Relaxed structures from a DFT study of the I2 stacking fault on (0001) in a random wurtzite Ga0.833In0.167N alloy

They can include metastable forms and reference structures, such as a clean host or a free molecule. Learned potentials proposed many of the starting structures, and made any amorphous part.

The alloy (Ga60In12N72), relaxed in r2SCAN:
144
Lattice="9.7301 -5.6177 0 0 11.2354 0 -1.6217 -0.9363 15.8293" pbc="T T T"
Ga 6.486 0.037 0.35
Ga -0.027 0.055 0.31
Ga 3.212 0.072 0.331
Ga 1.601 2.805 0.336
Ga 4.83 2.781 0.306
Ga 8.051 2.773 0.295
Ga 6.525 5.602 0.303
In 1.608 8.44 0.343
In 4.941 -2.783 0.358
Ga 8.15 -2.803 0.353
Ga 3.265 5.541 0.385
Ga -0.023 5.57 0.386
N 8.09 2.66 2.221
N 8.105 -2.759 2.326
N 3.193 -0.035 2.306
N 6.472 -0.019 2.318
N -0.023 0.139 2.263
N 4.714 2.698 2.269
N 1.57 2.799 2.3
N 6.503 5.772 2.251
N 0.006 5.595 2.353
N 3.271 5.59 2.381
N 4.897 -2.765 2.487
N 1.763 8.359 2.453
Ga 4.823 0.854 2.936
Ga 3.173 3.693 2.93
In 6.44 3.759 2.942
Ga 8.11 -4.6 2.97
Ga 6.516 -1.851 3.031
Ga 1.611 0.949 2.96
Ga 8.092 0.887 2.973
Ga -0.011 3.743 2.983
Ga 1.618 6.521 3.003
Ga 4.896 6.597 2.985
In -0.009 9.376 3.009
Ga 3.28 -1.866 3.055
N 4.853 0.742 4.883
N 1.608 0.891 4.934
N 3.106 3.639 4.865
N -0.036 3.748 4.948
N 5.026 6.623 4.931
N 8.155 -4.652 4.951
N 3.247 -1.893 5.015
N 6.525 -1.871 4.997
N 8.06 0.958 4.952
N 1.457 6.633 4.958
N 6.62 3.824 5.056
N -0.016 9.393 5.126
Ga 4.899 -2.784 5.624
Ga 8.113 -2.813 5.622
Ga -0.002 0.021 5.647
Ga 3.221 -0.03 5.615
Ga 6.489 -0.024 5.608
In 4.881 2.737 5.606
Ga 1.54 2.752 5.563
Ga -0.079 5.614 5.593
In 3.244 5.642 5.552
Ga 6.569 5.662 5.642
Ga 1.604 8.468 5.631
Ga 8.138 2.799 5.69
N 1.498 2.731 7.511
N 4.864 -2.792 7.61
N 8.079 -2.84 7.599
N -0.012 0.019 7.608
N 6.475 0 7.576
N 3.245 0.053 7.588
N -0.132 5.553 7.553
N 6.525 5.604 7.604
N 1.622 8.587 7.572
N 5.013 2.718 7.712
N 8.142 2.787 7.652
N 3.366 5.679 7.655
Ga 8.113 -4.699 8.245
Ga 6.488 -1.853 8.189
Ga 3.241 -1.808 8.22
Ga 1.594 0.926 8.248
Ga -0.036 3.713 8.196
Ga -0.004 9.408 8.246
Ga 4.884 0.892 8.286
Ga 8.065 0.922 8.268
In 3.234 3.683 8.31
Ga 6.542 3.739 8.285
In 1.587 6.599 8.306
Ga 4.945 6.565 8.257
N 6.493 -1.74 10.114
N 0.164 3.806 10.139
N 8.112 -4.81 10.191
N 3.113 -1.762 10.173
N 4.84 0.943 10.247
N 1.598 0.977 10.227
N 4.914 6.422 10.206
N -0.007 9.375 10.216
N 8.117 0.945 10.258
N 6.498 3.707 10.252
N 3.271 3.704 10.427
N 1.67 6.59 10.458
In 4.827 -2.794 10.897
In 8.152 -2.795 10.896
Ga 0.01 -0.004 10.871
Ga 6.45 0.025 10.86
Ga 3.203 0.055 10.879
Ga 1.641 2.813 10.946
Ga 4.904 2.783 10.935
Ga 8.129 2.833 10.862
Ga 6.519 5.549 10.892
Ga 0.019 5.599 10.864
Ga 3.319 5.57 10.933
Ga 1.594 8.509 10.902
N 6.307 -0.111 12.807
N 3.202 0.048 12.847
N -0.005 0.081 12.838
N 8.134 2.95 12.821
N -0.016 5.436 12.781
N 1.63 2.812 12.917
N 4.918 2.775 12.905
N 3.449 5.52 12.867
N 6.541 5.619 12.859
N 1.615 8.607 12.855
N 4.823 -2.825 13.038
N 8.081 -2.806 13.032
In 1.677 6.54 13.426
Ga 8.112 -4.678 13.547
Ga 3.229 -1.781 13.544
Ga 4.814 0.919 13.513
In 8.047 0.915 13.465
Ga 1.603 0.957 13.522
Ga 3.294 3.701 13.54
Ga 6.503 3.767 13.522
Ga 4.955 6.524 13.54
Ga -0.006 9.48 13.494
Ga 6.443 -1.892 13.603
Ga 0.006 3.694 13.597
N 8.113 -4.658 15.507
N -0.018 -1.718 15.453
N 3.218 -1.703 15.491
N 4.821 0.934 15.486
N 1.586 0.972 15.491
N 3.272 3.713 15.53
N 6.512 3.714 15.504
N 1.656 6.392 15.541
N 5.034 6.48 15.474
N 6.46 -1.875 15.565
N 7.976 0.835 15.58
N -0.004 3.735 15.566

The alloy (Ga60In12N72), relaxed in r2SCAN:
144
Lattice="9.7301 -5.6177 0 0 11.2354 0 0 1.8726 15.8338" pbc="T T T"
Ga 8.156 -2.813 0.314
In 3.208 -0.01 0.299
In 6.525 0.015 0.35
Ga 1.601 2.865 0.31
Ga 4.836 2.87 0.317
Ga 6.454 5.589 0.31
Ga 9.688 5.567 0.264
Ga 8.086 2.847 0.36
Ga 0.037 5.617 0.385
Ga 3.231 5.61 0.36
Ga 1.593 8.409 0.399
Ga 4.893 8.375 0.391
N 0.001 11.072 2.191
N 8.136 -2.653 2.26
N 4.816 2.771 2.298
N 8.079 2.792 2.328
N 1.603 2.948 2.264
N 6.339 5.507 2.273
N 3.198 5.604 2.32
N 3.386 -0.075 2.414
N 9.728 0.044 2.351
N 1.625 8.422 2.363
N 4.903 8.416 2.384
N 6.513 0.04 2.478
Ga 6.436 3.665 2.944
Ga 4.801 6.511 2.93
In 8.079 6.559 2.925
Ga 6.529 -1.828 2.992
In 1.621 0.945 2.997
Ga 4.897 0.94 3.044
Ga 8.132 0.956 3.03
Ga 9.707 3.695 2.976
Ga 0.011 3.823 2.985
Ga 3.237 3.755 2.966
Ga 1.614 6.558 2.984
Ga 3.243 9.336 3.004
N 6.654 -1.799 4.934
N 6.471 3.554 4.889
N 3.233 3.7 4.938
N 4.731 6.454 4.866
N 1.588 6.562 4.95
N 4.867 0.916 5.006
N 8.145 0.94 4.997
N 0.052 3.775 4.96
N 9.678 3.77 4.951
N 8.247 6.633 5.044
N 3.081 9.449 4.955
N 1.608 0.968 5.116
In 4.868 8.457 5.546
Ga 8.194 -2.765 5.64
Ga 3.226 0.045 5.632
Ga 6.521 0.028 5.626
Ga 1.624 2.829 5.65
Ga 4.842 2.779 5.619
Ga 8.108 2.787 5.608
Ga 0.006 5.617 5.624
Ga 3.164 5.564 5.564
In 6.506 5.551 5.605
Ga 1.542 8.428 5.588
Ga 0.031 11.228 5.688
N 3.12 5.538 7.514
N 1.488 8.364 7.544
N 8.146 -2.823 7.601
N 6.486 0.019 7.613
N 9.701 -0.032 7.603
N 3.243 0.163 7.571
N 1.611 2.826 7.61
N 8.095 2.811 7.575
N 4.867 2.86 7.591
N 4.988 8.492 7.645
N 0.033 11.215 7.649
N 6.634 5.526 7.713
Ga 1.616 0.98 8.247
Ga 4.862 1 8.224
Ga 8.112 0.96 8.191
Ga 0.004 3.722 8.247
Ga 1.587 6.528 8.194
Ga 6.565 -1.865 8.256
Ga 3.217 3.732 8.253
Ga 6.506 3.7 8.29
Ga 9.687 3.731 8.265
In 4.856 6.5 8.305
Ga 8.162 6.551 8.284
In 3.207 9.406 8.297
N 8.123 1.078 10.117
N 1.787 6.629 10.137
N 6.528 -2.014 10.204
N 1.61 0.941 10.215
N 4.736 1.041 10.177
N 0.002 3.601 10.196
N 3.221 3.778 10.236
N 8.113 6.522 10.247
N 6.461 3.75 10.255
N 0.011 9.37 10.252
N 4.888 6.529 10.421
N 3.287 9.396 10.44
Ga 8.129 -2.875 10.907
In 6.461 0.005 10.878
Ga 3.213 0.068 10.891
Ga 1.632 2.789 10.882
Ga 8.084 2.844 10.872
Ga 4.83 2.852 10.893
In 0.054 5.622 10.871
Ga 3.263 5.626 10.927
Ga 6.516 5.6 10.919
Ga 1.643 8.423 10.88
Ga 4.922 8.395 10.947
Ga 0.007 11.252 10.852
N 3.233 0.163 12.831
N 7.954 2.717 12.827
N 9.717 5.752 12.799
N 1.61 8.275 12.805
N 8.138 -2.797 12.887
N 4.84 2.827 12.879
N 1.624 2.85 12.863
N 3.248 5.622 12.884
N 6.513 5.602 12.877
N 5.035 8.361 12.89
N 6.494 -0.029 13.011
N 0.009 5.59 13
Ga 1.594 0.989 13.477
Ga 4.876 0.954 13.511
In 9.68 3.75 13.535
Ga 3.233 3.774 13.502
Ga 6.443 3.759 13.505
Ga 4.892 6.525 13.518
Ga 8.092 6.577 13.511
In 3.281 9.38 13.531
Ga 6.548 -1.891 13.59
Ga 8.119 0.906 13.554
Ga 0.012 3.727 13.552
Ga 1.634 6.51 13.567
N 4.878 0.78 15.435
N 1.485 12.067 15.425
N 8.261 0.886 15.489
N 0.024 3.708 15.528
N 3.223 3.887 15.459
N 6.464 3.893 15.466
N 1.631 6.593 15.523
N 4.835 6.586 15.494
N 8.066 6.553 15.484
N 6.522 -1.898 15.568
N 9.699 3.739 15.673
N 3.233 9.36 15.682

The alloy (Ga60In12N72), relaxed in r2SCAN:
144
Lattice="9.7301 -5.6177 0 0 11.2354 0 1.6217 -0.9363 15.8302" pbc="T T T"
In 4.875 -2.804 0.316
In 8.171 -2.796 0.347
Ga 0.035 -0.015 0.304
Ga 3.215 0.068 0.31
Ga 6.464 0.075 0.344
Ga 1.653 2.809 0.341
Ga 4.839 2.809 0.319
Ga 8.057 2.795 0.343
Ga 1.592 8.404 0.329
Ga 9.74 0.023 0.384
Ga 6.499 5.544 0.354
Ga 3.225 5.572 0.368
N 1.628 8.288 2.25
N 9.745 -5.464 2.251
N 6.441 -0.03 2.316
N 9.722 -0.026 2.344
N 3.22 0.15 2.263
N 7.947 2.709 2.299
N 4.81 2.806 2.288
N 1.612 2.856 2.317
N 3.25 5.595 2.34
N 5.021 -2.878 2.429
N 6.507 5.598 2.355
N 8.137 -2.77 2.477
Ga 8.07 0.859 2.947
Ga 6.405 3.706 2.931
In 9.691 3.758 2.945
Ga 8.136 -4.642 2.98
Ga 9.757 -1.859 3.035
In 3.261 -1.848 3.009
Ga 1.622 1.018 2.971
Ga 4.856 0.958 2.958
Ga 3.227 3.743 2.973
Ga 1.614 6.507 2.98
Ga 4.86 6.524 2.993
Ga 6.528 -1.865 3.053
N 8.268 -4.613 4.927
N 8.098 0.745 4.891
N 4.853 0.895 4.933
N 6.343 3.648 4.866
N 3.204 3.749 4.942
N 4.7 6.637 4.948
N 6.492 -1.893 5.012
N 9.767 -1.875 5
N 1.668 0.966 4.952
N 1.576 6.575 4.956
N 3.234 -1.838 5.126
N 9.865 3.826 5.059
Ga 9.811 -5.572 5.644
Ga 4.85 -2.766 5.632
Ga 8.142 -2.786 5.626
Ga 3.243 0.024 5.648
Ga 6.464 -0.029 5.615
Ga 9.733 -0.025 5.609
In 8.121 2.744 5.602
Ga 1.626 2.804 5.624
Ga 4.78 2.756 5.562
Ga 3.166 5.614 5.59
In 6.484 5.649 5.555
Ga 1.655 8.419 5.686
N 4.739 2.731 7.51
N 3.111 5.551 7.549
N 9.767 -5.631 7.607
N 8.107 -2.793 7.612
N 4.867 -2.649 7.571
N 3.232 0.018 7.609
N 9.718 -0.001 7.577
N 6.488 0.052 7.588
N 1.591 2.776 7.602
N 1.656 8.406 7.648
N 8.256 2.719 7.708
N 6.608 5.68 7.656
Ga 9.731 -1.852 8.193
Ga 3.239 -1.83 8.244
Ga 6.485 -1.809 8.221
Ga 1.627 0.916 8.249
Ga 4.837 0.925 8.248
Ga 3.206 3.713 8.197
Ga 8.187 -4.671 8.261
Ga 8.128 0.894 8.284
In 6.477 3.682 8.307
Ga 9.786 3.738 8.285
Ga 1.579 6.541 8.263
In 4.826 6.599 8.304
N 9.735 -1.735 10.121
N 3.404 3.806 10.14
N 3.237 -1.869 10.212
N 6.359 -1.765 10.174
N 1.629 0.799 10.197
N 8.083 0.947 10.244
N 4.843 0.973 10.226
N 8.152 6.417 10.211
N 9.741 3.703 10.252
N 1.63 6.567 10.251
N 6.511 3.702 10.422
N 4.903 6.587 10.452
In 8.072 -2.798 10.9
Ga 4.839 -2.731 10.899
Ga 3.263 -0.021 10.872
Ga 9.699 0.039 10.857
Ga 6.452 0.054 10.878
In 1.663 2.818 10.893
Ga 4.882 2.811 10.941
Ga 8.145 2.787 10.936
Ga 9.761 5.543 10.893
Ga 3.251 5.6 10.866
Ga 6.544 5.57 10.926
Ga 1.642 8.449 10.869
N 4.87 -2.637 12.849
N 9.562 -0.08 12.801
N 3.264 0.041 12.84
N 6.46 0.047 12.847
N 3.202 5.434 12.784
N 1.646 8.57 12.829
N 9.782 -5.623 12.862
N 4.865 2.807 12.91
N 8.154 2.788 12.908
N 6.651 5.522 12.857
N 8.077 -2.834 13.047
N 1.587 2.794 13.032
In 4.887 6.542 13.443
Ga 3.252 -1.796 13.521
Ga 6.481 -1.786 13.537
Ga 1.655 0.911 13.518
Ga 8.062 0.934 13.519
Ga 4.858 0.953 13.517
Ga 6.523 3.706 13.538
Ga 9.743 3.767 13.538
In 1.562 6.55 13.514
Ga 8.175 6.496 13.521
Ga 9.691 -1.863 13.574
Ga 3.238 3.686 13.587
N 8.153 6.38 15.443
N 6.468 -1.709 15.485
N 9.718 -1.704 15.515
N 1.777 0.857 15.456
N 4.863 0.97 15.482
N 8.075 0.971 15.493
N 6.477 3.73 15.525
N 9.757 3.718 15.527
N 3.265 9.341 15.506
N 11.31 0.946 15.646
N 3.224 3.735 15.552
N 4.739 6.459 15.568

The alloy (Ga60In12N72), relaxed in r2SCAN:
144
Lattice="9.7301 -5.6177 0 0 11.2354 0 0 -1.8726 15.8304" pbc="T T T"
Ga 8.126 -4.723 0.34
In 6.516 -1.894 0.316
In 3.212 -1.839 0.33
Ga 1.606 0.98 0.336
Ga 4.867 1.005 0.325
Ga 0.027 3.736 0.341
Ga 3.233 3.739 0.321
Ga 6.463 3.757 0.287
Ga 9.7 3.811 0.295
Ga 8.113 0.942 0.352
Ga 1.591 6.48 0.368
Ga 4.861 6.459 0.371
N 0.022 9.546 2.216
N 8.124 -4.669 2.306
N 9.72 -1.922 2.322
N 8.076 0.783 2.298
N 4.887 0.94 2.296
N 1.662 0.959 2.316
N 3.209 3.741 2.294
N 6.342 3.83 2.253
N 1.573 6.399 2.302
N 6.505 -1.94 2.448
N 3.398 -1.799 2.444
N 4.843 6.542 2.356
Ga 4.807 2.805 2.901
In 8.091 2.825 2.931
Ga 6.504 5.659 2.94
Ga 4.904 -2.845 3.048
Ga 8.129 -2.837 3.01
Ga 6.456 -0.073 2.97
Ga 9.692 -0.079 2.98
Ga 3.28 0.042 3.001
Ga 0.03 0.078 2.972
Ga 1.616 2.813 2.962
Ga 3.21 5.592 2.957
In 1.629 8.411 3.006
N 4.732 2.732 4.842
N 6.47 -0.173 4.913
N 1.589 2.825 4.934
N 3.076 5.713 4.92
N 6.649 5.697 4.894
N 4.87 -2.854 5.012
N 8.142 -2.822 4.985
N 0.058 0.037 4.952
N 3.242 -0.019 4.966
N 9.673 0.019 4.955
N 8.249 2.893 5.05
N 1.608 8.455 5.127
In 4.863 4.733 5.535
Ga 6.523 -3.726 5.632
Ga 4.845 -0.976 5.619
Ga 8.104 -0.968 5.607
Ga 1.629 -0.912 5.645
Ga 3.169 1.841 5.566
In 6.5 1.825 5.606
Ga 0.011 1.876 5.621
Ga 1.543 4.688 5.582
Ga 8.193 4.735 5.626
Ga 3.224 7.533 5.642
Ga 0.028 7.482 5.691
N 3.123 1.803 7.512
N 1.493 4.621 7.54
N 9.703 -3.774 7.6
N 6.487 -3.73 7.615
N 1.611 -0.92 7.607
N 4.868 -0.893 7.592
N 8.098 -0.941 7.574
N 4.986 4.749 7.638
N 8.142 4.671 7.592
N 3.243 7.65 7.578
N 6.634 1.784 7.711
N 0.033 7.47 7.653
Ga 8.11 -2.789 8.194
Ga 4.863 -2.749 8.231
Ga 0.003 -0.021 8.237
Ga 3.217 -0.01 8.241
Ga 1.589 2.784 8.193
Ga 1.616 8.471 8.25
Ga 6.508 -0.044 8.28
Ga 9.688 -0.015 8.261
In 4.859 2.755 8.305
Ga 8.162 2.807 8.282
Ga 6.565 5.627 8.256
In 3.207 5.66 8.306
N 8.113 -2.673 10.122
N 1.786 2.877 10.137
N 9.729 -5.76 10.183
N 4.736 -2.706 10.187
N 3.219 0.035 10.219
N 6.465 0.006 10.241
N 8.114 2.772 10.249
N 6.526 5.479 10.204
N 0.011 5.626 10.248
N 1.612 8.435 10.22
N 4.889 2.769 10.42
N 3.282 5.652 10.451
In 6.455 -3.742 10.903
Ga 1.631 -0.944 10.871
Ga 4.83 -0.879 10.875
Ga 8.082 -0.901 10.862
Ga 6.521 1.846 10.927
In 0.048 1.874 10.871
Ga 3.261 1.87 10.932
Ga 4.921 4.636 10.929
Ga 8.132 4.613 10.896
Ga 1.634 4.668 10.874
Ga 0.012 7.509 10.858
Ga 3.211 7.564 10.907
N 7.957 -1.025 12.811
N 1.617 -0.862 12.844
N 4.841 -0.882 12.843
N 1.594 4.504 12.795
N 0.004 7.631 12.81
N 6.526 1.838 12.896
N 3.245 1.857 12.896
N 5.029 4.583 12.859
N 8.141 4.688 12.869
N 3.229 7.66 12.863
N 9.716 -3.771 12.998
N 6.469 -3.778 13.053
Ga 4.864 -2.719 13.507
Ga 3.233 0.01 13.53
Ga 6.455 -0.013 13.526
In 9.683 0.002 13.528
Ga 4.893 2.758 13.517
Ga 8.103 2.836 13.515
In 3.279 5.6 13.481
Ga 1.592 8.536 13.484
Ga 9.727 -5.628 13.557
Ga 8.11 -2.82 13.557
Ga 1.625 2.74 13.567
Ga 6.534 5.554 13.559
N 4.874 -2.638 15.423
N 1.488 8.54 15.429
N 9.708 -5.612 15.53
N 8.256 -2.729 15.487
N 3.227 0.015 15.508
N 6.507 0.015 15.51
N 1.628 2.774 15.52
N 4.841 2.761 15.487
N 8.078 2.801 15.484
N 6.478 5.437 15.505
N 3.232 5.466 15.619
N 0.011 5.651 15.67

The alloy (Ga60In12N72), relaxed in r2SCAN:
144
Lattice="9.7301 -5.6177 0 0 11.2354 0 1.6217 0.9363 15.8299" pbc="T T T"
In 6.498 -1.88 0.342
Ga 9.762 -1.866 0.334
Ga 1.599 1.019 0.265
Ga 4.895 1.025 0.308
Ga 3.264 3.739 0.338
Ga 6.505 3.729 0.308
Ga 9.692 3.744 0.337
Ga 4.86 6.46 0.35
Ga 8.093 6.531 0.314
In 3.17 9.36 0.312
Ga 8.127 0.95 0.369
Ga 1.609 6.49 0.406
N 1.642 1.117 2.191
N 9.732 -1.856 2.306
N 8.114 0.882 2.325
N 5.02 1.021 2.264
N 9.717 3.614 2.293
N 6.518 3.742 2.283
N 3.283 3.766 2.317
N 4.833 6.54 2.322
N 7.963 6.639 2.273
N 1.605 6.5 2.369
N 3.193 9.234 2.426
N 6.447 -1.872 2.493
Ga 8.09 2.736 2.935
Ga 6.433 5.6 2.909
In 9.724 5.644 2.938
Ga 8.125 -2.769 2.972
In 3.28 0.04 2.995
Ga 6.514 0.007 3.014
Ga 9.721 -0.02 2.994
Ga 4.906 2.84 2.957
Ga 1.644 2.889 2.96
Ga 3.235 5.614 2.98
Ga 1.577 8.351 3.016
Ga 4.822 8.388 3.02
N 6.358 5.524 4.849
N 8.273 -2.737 4.919
N 8.094 2.624 4.883
N 1.675 2.842 4.943
N 4.862 2.774 4.931
N 3.206 5.625 4.948
N 6.481 -0.021 4.985
N 9.741 -0.014 4.971
N 1.557 8.438 4.983
N 4.697 8.504 4.974
N 3.238 0.039 5.118
N 9.877 5.701 5.056
Ga 9.819 -3.694 5.637
Ga 4.848 -0.892 5.638
Ga 8.128 -0.916 5.625
Ga 6.465 1.841 5.61
Ga 9.717 1.834 5.61
Ga 3.25 1.902 5.643
Ga 4.789 4.635 5.557
In 8.132 4.619 5.597
Ga 1.617 4.681 5.611
Ga 3.157 7.487 5.605
In 6.491 7.524 5.551
Ga 1.66 10.292 5.688
N 4.743 4.604 7.505
N 9.766 -3.756 7.6
N 8.101 -0.919 7.609
N 4.867 -0.772 7.575
N 3.232 1.893 7.606
N 6.489 1.921 7.586
N 9.714 1.865 7.575
N 1.587 4.651 7.593
N 3.111 7.424 7.558
N 8.26 4.59 7.704
N 6.61 7.553 7.652
N 1.66 10.281 7.65
Ga 3.24 0.048 8.25
Ga 9.727 0.017 8.192
Ga 6.483 0.064 8.23
Ga 1.625 2.79 8.242
Ga 4.838 2.798 8.244
Ga 3.207 5.585 8.19
Ga 8.186 -2.798 8.258
Ga 8.128 2.765 8.281
In 6.481 5.555 8.301
Ga 9.786 5.614 8.28
Ga 1.576 8.412 8.26
In 4.829 8.472 8.303
N 9.734 0.133 10.118
N 3.409 5.679 10.132
N 8.149 -2.943 10.206
N 3.234 0.011 10.221
N 6.356 0.104 10.185
N 1.622 2.67 10.19
N 4.841 2.843 10.225
N 8.087 2.815 10.242
N 9.737 5.581 10.245
N 1.631 8.436 10.246
N 6.513 5.574 10.416
N 4.905 8.463 10.451
Ga 9.753 -3.815 10.895
Ga 4.83 -0.86 10.911
In 8.074 -0.928 10.906
Ga 3.253 1.864 10.878
Ga 6.454 1.928 10.876
Ga 9.705 1.906 10.856
In 1.67 4.689 10.878
Ga 4.885 4.682 10.933
Ga 8.146 4.656 10.927
Ga 6.545 7.441 10.923
Ga 3.256 7.473 10.863
Ga 1.634 10.318 10.857
N 9.584 1.78 12.801
N 6.468 1.923 12.844
N 3.217 7.304 12.78
N 1.624 10.435 12.809
N 9.758 -3.741 12.868
N 4.843 -0.763 12.871
N 3.238 1.947 12.855
N 8.158 4.649 12.895
N 4.875 4.674 12.898
N 6.654 7.385 12.852
N 1.61 4.669 13.007
N 8.085 -0.959 13.055
Ga 8.149 -2.862 13.547
Ga 3.2 0.106 13.497
Ga 6.476 0.09 13.522
Ga 1.608 2.809 13.546
Ga 4.866 2.826 13.519
Ga 8.089 2.795 13.514
Ga 6.531 5.563 13.527
Ga 9.734 5.642 13.526
In 1.582 8.419 13.517
In 4.899 8.401 13.458
Ga 9.727 -0.006 13.569
Ga 3.257 5.555 13.582
N 6.464 0.168 15.449
N 11.302 -2.784 15.51
N 3.073 0.11 15.455
N 9.864 0.084 15.503
N 4.871 2.836 15.486
N 8.157 2.818 15.485
N 3.271 5.589 15.545
N 6.502 5.556 15.506
N 9.723 5.606 15.506
N 8.08 8.271 15.484
N 4.854 8.251 15.584
N 1.65 8.426 15.646

The alloy (Ga60In12N72), relaxed in r2SCAN:
144
Lattice="9.7301 -5.6177 0 0 11.2354 0 -1.6217 0.9363 15.831" pbc="T T T"
Ga 8.134 -4.689 0.277
In 6.514 -1.881 0.318
Ga 1.631 0.992 0.306
Ga 4.867 0.986 0.324
Ga 3.262 3.733 0.321
Ga 6.493 3.705 0.29
Ga 9.68 3.748 0.331
Ga 0.046 3.751 0.343
Ga 4.844 6.479 0.329
Ga 8.115 0.953 0.381
Ga 1.594 6.507 0.388
In 3.176 9.377 0.373
N 8.131 -4.51 2.2
N 4.883 0.89 2.295
N 8.086 0.895 2.348
N 1.783 1.015 2.26
N 6.48 3.597 2.252
N 3.274 3.744 2.291
N 0.033 3.761 2.325
N 1.574 6.542 2.349
N 4.722 6.628 2.293
N -0.039 9.247 2.278
N 6.488 -1.857 2.453
N 3.206 9.368 2.514
Ga 4.854 2.739 2.922
Ga 3.182 5.602 2.92
In 6.483 5.624 2.932
Ga 4.868 -2.782 3.015
Ga 8.141 -2.747 2.997
In 0.045 0.021 2.974
Ga 3.285 0.016 3.012
Ga 6.48 0.001 3.016
Ga 8.085 2.75 2.97
Ga 1.662 2.834 2.956
Ga -0.024 5.611 2.981
Ga 1.562 8.401 2.997
N 4.857 2.631 4.873
N 1.621 2.772 4.931
N 8.055 2.833 4.947
N 3.107 5.526 4.859
N -0.047 5.624 4.949
N 8.167 -2.784 4.971
N 5.014 -2.744 4.956
N 3.247 -0.014 4.983
N 6.499 0.001 4.989
N 1.436 8.516 4.95
N -0.001 0.035 5.1
N 6.633 5.698 5.051
Ga 6.57 -3.7 5.646
Ga 1.608 -0.887 5.629
Ga 4.886 -0.913 5.634
Ga 8.1 -0.938 5.621
Ga 3.229 1.847 5.607
Ga 6.482 1.849 5.603
Ga 0.013 1.894 5.646
Ga 1.538 4.632 5.558
In 4.885 4.625 5.597
Ga -0.092 7.489 5.595
In 3.222 7.526 5.558
Ga 8.15 4.677 5.68
N 1.495 4.604 7.505
N -0.135 7.427 7.549
N 6.52 -3.759 7.607
N 8.072 -0.967 7.6
N 4.857 -0.917 7.615
N 1.624 -0.771 7.568
N -0.01 1.889 7.607
N 3.247 1.924 7.583
N 6.474 1.873 7.57
N 8.146 4.663 7.644
N 5.013 4.593 7.704
N 3.357 7.554 7.658
Ga 8.112 -2.83 8.243
Ga -0.004 0.046 8.247
Ga 6.483 0.022 8.19
Ga 3.239 0.066 8.227
Ga 1.595 2.798 8.244
Ga -0.038 5.587 8.19
Ga 4.939 -2.799 8.259
Ga 4.885 2.768 8.28
Ga 8.063 2.798 8.26
In 3.234 5.555 8.304
Ga 6.542 5.612 8.283
In 1.578 8.476 8.305
N 6.491 0.136 10.117
N 0.167 5.682 10.132
N 8.11 -2.948 10.191
N -0.011 0.009 10.216
N 3.112 0.104 10.182
N 1.598 2.843 10.223
N 4.843 2.815 10.24
N 8.118 2.819 10.246
N 6.494 5.58 10.25
N 4.906 8.292 10.209
N 3.27 5.574 10.419
N 1.659 8.464 10.451
Ga 1.586 -0.859 10.907
In 4.832 -0.926 10.904
In 8.157 -0.928 10.875
Ga 0.012 1.861 10.876
Ga 3.21 1.927 10.874
Ga 6.461 1.907 10.856
Ga 1.641 4.681 10.935
Ga 4.902 4.654 10.93
Ga 8.122 4.701 10.86
Ga 3.299 7.442 10.924
Ga 6.512 7.421 10.898
Ga 0.012 7.474 10.866
N 6.337 1.779 12.801
N 0.002 1.94 12.85
N 3.222 1.917 12.84
N 8.113 4.819 12.812
N -0.027 7.308 12.783
N 6.524 -3.739 12.874
N 1.598 -0.76 12.861
N 4.912 4.642 12.9
N 1.63 4.671 12.901
N 3.406 7.389 12.855
N 8.101 -0.95 13.004
N 4.846 -0.958 13.055
Ga 8.116 -2.809 13.545
Ga -0.039 0.103 13.506
Ga 3.229 0.083 13.518
Ga 1.622 2.819 13.519
Ga 4.837 2.783 13.518
In 8.063 2.802 13.515
Ga 3.285 5.565 13.525
Ga 6.488 5.64 13.524
In 1.651 8.415 13.459
Ga 4.909 8.372 13.543
Ga 6.491 -0.005 13.569
Ga 0.014 5.558 13.581
N 3.217 0.145 15.44
N 8.114 -2.783 15.509
N -0.164 0.099 15.465
N 6.639 0.088 15.507
N 1.629 2.826 15.486
N 4.886 2.789 15.492
N 0.032 5.6 15.543
N 3.255 5.564 15.506
N 6.469 5.605 15.504
N 4.847 8.265 15.48
N 8.116 2.813 15.642
N 1.596 8.283 15.584
